Relaxed structures from a DFT study of Mo((CH3)3CN) adsorbed on Si-terminated Mo5Si3(110)

They can include metastable forms and reference structures, such as a clean host or a free molecule. Learned potentials proposed many of the starting structures, and made any amorphous part.

A slab (C4H9Mo31NSi24), relaxed in rev-vdW-DF2 with the first 21 atoms held:
69
Lattice="10.0396 0 0 -0.743 10.012 0 0 0 25" pbc="T T F"
Si 9.141 0.834 6
Si 7.344 2.503 6
Si 5.547 4.172 6
Si 3.75 5.84 6
Si 1.953 7.509 6
Si 0.156 9.178 6
Mo 6.842 0.161 7.01
Mo 1.4 1.508 7.01
Mo 3.248 3.498 7.01
Mo 7.846 4.845 7.01
Mo -0.346 6.835 7.01
Mo 4.251 8.183 7.01
Si 4.121 0.834 7.129
Si 0.527 4.172 7.129
Si 6.973 7.509 7.129
Mo 8.93 2.409 8.058
Mo 5.758 2.597 8.058
Mo 5.335 5.746 8.058
Mo 2.164 5.935 8.058
Mo 1.741 9.083 8.058
Mo 8.61 9.272 8.058
Mo 5.008 0.007 9.429
Si 0.782 0.826 9.366
Si 7.466 0.823 9.375
Mo 3.258 1.649 9.431
Mo 1.436 3.334 9.368
Si 3.88 4.187 9.403
Si 7.213 4.189 9.424
Si 0.282 7.476 9.412
Si 3.624 7.503 9.379
Mo 6.093 8.325 9.414
Mo -0.361 4.985 9.459
Mo 7.859 6.674 9.457
Mo 8.901 2.4 10.732
Mo 5.751 2.594 10.741
Mo 1.737 9.085 10.714
Mo 8.613 9.262 10.727
Mo 5.368 5.75 10.792
Mo 2.162 5.946 10.755
Mo 6.841 0.158 11.739
Mo 1.44 1.447 11.714
Si 0.651 3.922 11.652
Mo 4.28 8.16 11.73
Si 4.141 0.809 11.848
Mo 3.295 3.461 11.76
Si 6.927 7.571 11.787
Mo -0.406 6.887 11.911
Mo 7.951 4.86 11.98
Si 9.148 0.832 12.76
Si 7.345 2.465 12.771
Si 5.574 4.176 12.796
Si 2.051 7.606 12.804
Si 0.159 9.214 12.812
Si 3.69 5.815 12.899
Mo 1.097 5.419 13.394
N 9.068 5.668 13.597
H 6.644 6.638 14.62
H 7.852 7.956 14.633
C 8.68 5.972 15.01
C 7.56 7.006 15.109
H 7.327 4.278 15.251
H 0.226 7.469 15.306
H 9.033 3.892 15.58
C 8.255 4.665 15.694
H 0.751 5.773 15.671
C -0.1 6.504 15.721
H 7.324 7.209 16.166
H 8.085 4.836 16.767
H -0.276 6.633 16.8

A slab (C4H9Mo31NSi24), relaxed in rev-vdW-DF2 with the first 21 atoms held:
69
Lattice="10.0396 0 0 -0.743 10.012 0 0 0 25" pbc="T T F"
Si 9.141 0.834 6
Si 7.344 2.503 6
Si 5.547 4.172 6
Si 3.75 5.84 6
Si 1.953 7.509 6
Si 0.156 9.178 6
Mo 6.842 0.161 7.01
Mo 1.4 1.508 7.01
Mo 3.248 3.498 7.01
Mo 7.846 4.845 7.01
Mo -0.346 6.835 7.01
Mo 4.251 8.183 7.01
Si 4.121 0.834 7.129
Si 0.527 4.172 7.129
Si 6.973 7.509 7.129
Mo 8.93 2.409 8.058
Mo 5.758 2.597 8.058
Mo 5.335 5.746 8.058
Mo 2.164 5.935 8.058
Mo 1.741 9.083 8.058
Mo 8.61 9.272 8.058
Mo 5.008 0.007 9.429
Si 0.782 0.827 9.366
Si 7.467 0.823 9.375
Mo 3.258 1.649 9.431
Mo 1.436 3.334 9.368
Si 3.88 4.187 9.402
Si 7.213 4.189 9.423
Si 0.282 7.476 9.412
Si 3.623 7.503 9.379
Mo 6.093 8.325 9.414
Mo -0.361 4.985 9.459
Mo 7.859 6.674 9.457
Mo 8.901 2.401 10.732
Mo 5.751 2.594 10.74
Mo 1.737 9.085 10.714
Mo 8.613 9.263 10.728
Mo 5.367 5.75 10.791
Mo 2.162 5.947 10.755
Mo 6.841 0.159 11.739
Mo 1.44 1.447 11.715
Si 0.651 3.923 11.652
Mo 4.28 8.16 11.73
Si 4.141 0.808 11.848
Mo 3.295 3.46 11.76
Si 6.926 7.572 11.786
Mo -0.407 6.886 11.91
Mo 7.948 4.859 11.979
Si 9.148 0.833 12.759
Si 7.344 2.465 12.771
Si 5.573 4.176 12.796
Si 2.051 7.605 12.804
Si 0.16 9.214 12.812
Si 3.689 5.814 12.899
Mo 1.09 5.421 13.396
N 9.063 5.666 13.598
H 6.669 6.724 14.613
H 7.93 7.992 14.627
C 8.674 5.976 15.011
C 7.597 7.056 15.104
H 7.248 4.343 15.24
H 0.284 7.4 15.318
H 8.934 3.882 15.576
C 8.189 4.687 15.688
H 0.725 5.679 15.685
C -0.088 6.451 15.731
H 7.365 7.27 16.16
H 8.021 4.865 16.761
H -0.262 6.588 16.809

A slab (C4H9Mo31NSi24), relaxed in rev-vdW-DF2 with the first 21 atoms held:
69
Lattice="10.0396 0 0 -0.743 10.012 0 0 0 25" pbc="T T F"
Si 9.141 0.834 6
Si 7.344 2.503 6
Si 5.547 4.172 6
Si 3.75 5.84 6
Si 1.953 7.509 6
Si 0.156 9.178 6
Mo 6.842 0.161 7.01
Mo 1.4 1.508 7.01
Mo 3.248 3.498 7.01
Mo 7.846 4.845 7.01
Mo -0.346 6.835 7.01
Mo 4.251 8.183 7.01
Si 4.121 0.834 7.129
Si 0.527 4.172 7.129
Si 6.973 7.509 7.129
Mo 8.93 2.409 8.058
Mo 5.758 2.597 8.058
Mo 5.335 5.746 8.058
Mo 2.164 5.935 8.058
Mo 1.741 9.083 8.058
Mo 8.61 9.272 8.058
Mo 5.008 0.007 9.429
Si 0.782 0.826 9.367
Si 7.467 0.823 9.375
Mo 3.258 1.649 9.431
Mo 1.436 3.333 9.368
Si 3.88 4.187 9.402
Si 7.213 4.189 9.423
Si 0.282 7.476 9.412
Si 3.623 7.503 9.379
Mo 6.093 8.325 9.414
Mo -0.361 4.985 9.46
Mo 7.859 6.674 9.457
Mo 8.901 2.401 10.732
Mo 5.752 2.593 10.74
Mo 1.737 9.085 10.713
Mo 8.613 9.263 10.728
Mo 5.367 5.75 10.791
Mo 2.163 5.947 10.755
Mo 6.841 0.159 11.739
Mo 1.441 1.447 11.715
Si 0.652 3.922 11.652
Mo 4.28 8.16 11.73
Si 4.141 0.808 11.848
Mo 3.296 3.461 11.76
Si 6.926 7.572 11.787
Mo -0.407 6.887 11.91
Mo 7.948 4.859 11.979
Si 9.149 0.833 12.76
Si 7.345 2.465 12.771
Si 5.573 4.176 12.795
Si 2.051 7.605 12.805
Si 0.161 9.214 12.813
Si 3.689 5.815 12.9
Mo 1.089 5.421 13.395
N 9.061 5.665 13.596
H 6.693 6.773 14.618
H 7.983 8.01 14.65
C 8.679 5.972 15.011
C 7.628 7.077 15.115
H 7.208 4.378 15.239
H 0.329 7.349 15.321
H 8.883 3.865 15.554
C 8.164 4.691 15.68
H 0.72 5.614 15.689
C -0.07 6.41 15.733
H 7.399 7.283 16.173
H 8.01 4.862 16.756
H -0.24 6.554 16.811

A slab (C4H9Mo31NSi24), relaxed in rev-vdW-DF2 with the first 21 atoms held:
69
Lattice="10.0396 0 0 -0.743 10.012 0 0 0 25" pbc="T T F"
Si 9.141 0.834 6
Si 7.344 2.503 6
Si 5.547 4.172 6
Si 3.75 5.84 6
Si 1.953 7.509 6
Si 0.156 9.178 6
Mo 6.842 0.161 7.01
Mo 1.4 1.508 7.01
Mo 3.248 3.498 7.01
Mo 7.846 4.845 7.01
Mo -0.346 6.835 7.01
Mo 4.251 8.183 7.01
Si 4.121 0.834 7.129
Si 0.527 4.172 7.129
Si 6.973 7.509 7.129
Mo 8.93 2.409 8.058
Mo 5.758 2.597 8.058
Mo 5.335 5.746 8.058
Mo 2.164 5.935 8.058
Mo 1.741 9.083 8.058
Mo 8.61 9.272 8.058
Mo 4.998 0.013 9.435
Si 0.776 0.826 9.373
Si 7.452 0.817 9.368
Mo 3.239 1.647 9.437
Mo 1.415 3.348 9.433
Si 3.871 4.181 9.38
Si 7.212 4.172 9.375
Mo -0.359 4.994 9.436
Mo 7.848 6.687 9.437
Si 0.288 7.504 9.38
Si 3.626 7.509 9.377
Mo 6.089 8.322 9.435
Mo 8.906 2.382 10.706
Mo 5.732 2.58 10.72
Mo 2.162 5.93 10.716
Mo 8.595 9.243 10.717
Mo 5.363 5.758 10.76
Mo 1.749 9.112 10.755
Mo 6.842 0.159 11.734
Mo 1.415 1.502 11.73
Mo 3.234 3.492 11.738
Mo 7.841 4.859 11.732
Mo -0.344 6.819 11.743
Mo 4.263 8.191 11.729
Si 0.452 4.083 11.777
Si 4.125 0.836 11.86
Si 6.978 7.511 11.86
Si 9.136 0.827 12.755
Si 7.34 2.497 12.758
Si 5.548 4.136 12.774
Si 0.119 9.176 12.773
Si 3.809 5.879 12.859
Si 1.996 7.581 12.854
Mo 1.503 5.263 13.604
N 1.031 4.866 15.243
H 9.326 2.847 15.468
H 0.903 2.309 15.997
H 8.521 5.187 15.991
C 0.034 2.922 16.273
C 0.451 4.391 16.472
C 9.264 5.259 16.799
H 9.558 6.312 16.907
H 9.634 2.523 17.2
H 2.394 3.899 17.328
C 1.512 4.504 17.581
H 8.8 4.921 17.738
H 1.828 5.549 17.702
H 1.098 4.146 18.535

A slab (C4H9Mo31NSi24), relaxed in rev-vdW-DF2 with the first 21 atoms held:
69
Lattice="10.0396 0 0 -0.743 10.012 0 0 0 25" pbc="T T F"
Si 9.141 0.834 6
Si 7.344 2.503 6
Si 5.547 4.172 6
Si 3.75 5.84 6
Si 1.953 7.509 6
Si 0.156 9.178 6
Mo 6.842 0.161 7.01
Mo 1.4 1.508 7.01
Mo 3.248 3.498 7.01
Mo 7.846 4.845 7.01
Mo -0.346 6.835 7.01
Mo 4.251 8.183 7.01
Si 4.121 0.834 7.129
Si 0.527 4.172 7.129
Si 6.973 7.509 7.129
Mo 8.93 2.409 8.058
Mo 5.758 2.597 8.058
Mo 5.335 5.746 8.058
Mo 2.164 5.935 8.058
Mo 1.741 9.083 8.058
Mo 8.61 9.272 8.058
Mo 5.01 0.01 9.431
Si 0.767 0.834 9.375
Si 7.467 0.844 9.38
Mo 3.236 1.656 9.436
Mo 1.403 3.349 9.437
Si 3.882 4.165 9.38
Si 7.221 4.171 9.377
Mo -0.356 4.984 9.435
Mo 7.849 6.687 9.435
Si 0.263 7.492 9.368
Si 3.628 7.501 9.373
Mo 6.091 8.322 9.437
Mo 5.759 2.591 10.716
Mo 2.15 5.907 10.716
Mo 1.718 9.056 10.706
Mo 8.583 9.254 10.722
Mo 8.958 2.421 10.763
Mo 5.342 5.774 10.752
Mo 6.83 0.15 11.735
Mo 1.397 1.521 11.733
Mo 3.255 3.482 11.746
Mo 7.859 4.85 11.729
Mo -0.345 6.833 11.735
Mo 4.266 8.175 11.73
Si 4.051 0.741 11.775
Si 0.535 4.174 11.86
Si 6.977 7.508 11.86
Si 9.143 0.799 12.774
Si 3.714 5.839 12.773
Si 1.948 7.503 12.756
Si 0.152 9.172 12.759
Si 7.395 2.534 12.862
Si 5.596 4.25 12.852
Mo 5.07 1.945 13.602
N 4.524 1.589 15.229
H 2.357 9.35 15.518
H 1.871 1.548 15.601
H 3.941 9.168 16.318
C 3.85 1.169 16.43
C 2.956 9.651 16.391
C 2.469 1.846 16.475
H 2.577 2.94 16.463
H 2.452 9.296 17.303
H 1.932 1.551 17.389
H 5.698 1.13 17.585
C 4.705 1.598 17.635
H 4.834 2.689 17.644
H 4.215 1.291 18.571
